Relaxed structures: Fm-3m Pt(100) on Fm-3m PaN(100)

8 cells of Pt(100) on 5 of PaN(100), with [010] along [01-3]; the film is strained by −0.9% and −0.9% in the plane and +1.5% along its normal. The learned potential PET-MAD placed the film on the substrate, for up to three pairs of terminations. DFT then relaxed up to 6 Å on each side of the interface, with the rest of the substrate held and the rest of the film rigid, and the same atoms of each slab alone.

The interface (N25Pa25Pt48), relaxed in r2SCAN+rVV10:
98
Lattice="3.4898 6.9796 0 -6.9796 3.4898 0 0 0 35.84" pbc="T T F"
N -1.776 1.745 6.713
N -5.266 5.235 6.713
N -1.776 5.235 6.713
N 1.714 5.235 6.713
N -1.776 8.725 6.713
Pa -3.498 3.482 6.79
Pa -0.008 3.482 6.79
Pa -3.498 6.972 6.79
Pa -0.008 6.972 6.79
Pa 3.482 6.972 6.79
N -3.5 3.489 9.081
N -0.011 3.489 9.081
N -3.5 6.979 9.081
N -0.011 6.979 9.081
N 3.479 6.979 9.081
Pa -1.746 1.738 9.173
Pa -5.236 5.227 9.173
Pa -1.747 5.227 9.173
Pa 1.743 5.227 9.173
Pa -1.747 8.717 9.173
Pa 0 0 11.623
N -1.745 1.745 11.623
Pa -3.49 3.49 11.623
Pa 0 3.49 11.623
N -5.235 5.235 11.623
N -1.745 5.235 11.623
N 1.745 5.235 11.623
Pa -3.49 6.98 11.623
Pa 0 6.98 11.623
N -1.745 8.725 11.623
Pa -1.743 1.746 14.058
Pa -5.232 5.238 14.067
Pa -1.746 5.238 14.067
Pa 1.749 5.233 14.068
Pa -1.746 8.723 14.068
N -3.481 3.493 14.236
N 0.004 3.484 14.238
N -3.488 6.98 14.232
N 0 6.988 14.236
N 3.485 6.979 14.239
N -1.743 1.746 16.277
N -5.314 5.225 16.254
N -1.733 5.154 16.254
N 1.726 5.327 16.253
N -1.653 8.746 16.253
Pa -3.45 3.522 16.782
Pa 0.035 3.453 16.781
Pa 3.453 6.946 16.783
Pa -0.031 7.019 16.784
Pa -3.488 6.972 16.874
Pt 1.732 4.306 19.049
Pt -2.663 8.746 19.047
Pt -4.298 5.211 19.054
Pt -1.712 6.161 19.052
Pt 0.03 0.93 19.216
Pt -3.5 2.557 19.218
Pt -0.922 3.509 19.218
Pt 0.942 6.958 19.217
Pt -3.48 6.979 21.135
Pt -1.735 1.743 21.207
Pt 0.924 2.641 21.169
Pt -5.226 3.488 21.175
Pt -2.632 4.402 21.17
Pt 0.011 5.233 21.175
Pt 2.652 6.064 21.168
Pt -0.904 7.826 21.169
Pt 0.019 0.88 23.147
Pt -3.489 2.607 23.147
Pt -0.872 3.498 23.147
Pt 0.892 6.969 23.147
Pt 1.759 4.357 23.164
Pt -4.348 5.238 23.164
Pt -1.739 6.11 23.164
Pt -2.612 8.719 23.164
Pt -1.735 1.743 25.116
Pt 0.882 2.616 25.116
Pt -5.225 3.488 25.116
Pt -2.608 4.361 25.116
Pt 0.01 5.233 25.116
Pt 2.627 6.106 25.116
Pt -3.48 6.978 25.116
Pt -0.863 7.851 25.116
Pt 0.01 0.87 27.104
Pt -3.48 2.615 27.104
Pt -0.863 3.487 27.104
Pt 1.754 4.36 27.104
Pt -4.353 5.232 27.104
Pt -1.735 6.105 27.104
Pt 0.882 6.977 27.104
Pt -2.608 8.722 27.104
Pt -1.737 1.744 29.041
Pt 0.881 2.617 29.041
Pt -5.226 3.489 29.041
Pt -2.609 4.362 29.041
Pt 0.008 5.234 29.041
Pt 2.626 6.107 29.041
Pt -3.482 6.979 29.041
Pt -0.864 7.852 29.041

The strained slab of Fm-3m Pt(100) alone (Pt48), relaxed in r2SCAN+rVV10:
48
Lattice="3.4898 6.9796 0 -6.9796 3.4898 0 0 0 23.04" pbc="T T F"
Pt 0.013 0.874 6.645
Pt -3.477 2.619 6.645
Pt -0.859 3.491 6.645
Pt 1.758 4.364 6.645
Pt -4.349 5.236 6.645
Pt -1.732 6.109 6.645
Pt 0.885 6.981 6.645
Pt -2.604 8.726 6.645
Pt -1.732 1.746 8.569
Pt 0.885 2.618 8.569
Pt -5.221 3.49 8.569
Pt -2.604 4.363 8.569
Pt 0.013 5.235 8.569
Pt 2.63 6.108 8.569
Pt -3.477 6.98 8.569
Pt -0.859 7.853 8.569
Pt 0.014 0.872 10.537
Pt -3.476 2.617 10.536
Pt -0.859 3.49 10.536
Pt 1.759 4.362 10.536
Pt -4.349 5.235 10.536
Pt -1.731 6.107 10.536
Pt 0.886 6.979 10.536
Pt -2.604 8.724 10.536
Pt -1.731 1.744 12.51
Pt 0.887 2.617 12.51
Pt -5.221 3.489 12.51
Pt -2.603 4.362 12.51
Pt 0.014 5.234 12.51
Pt 2.631 6.106 12.51
Pt -3.476 6.979 12.51
Pt -0.858 7.851 12.51
Pt 0.014 0.871 14.497
Pt -3.476 2.616 14.497
Pt -0.859 3.488 14.497
Pt 1.759 4.361 14.497
Pt -4.348 5.233 14.497
Pt -1.731 6.106 14.497
Pt 0.886 6.978 14.497
Pt -2.604 8.723 14.497
Pt -1.732 1.745 16.435
Pt 0.885 2.618 16.435
Pt -5.222 3.49 16.435
Pt -2.605 4.363 16.435
Pt 0.013 5.235 16.435
Pt 2.63 6.107 16.435
Pt -3.477 6.98 16.435
Pt -0.86 7.852 16.435
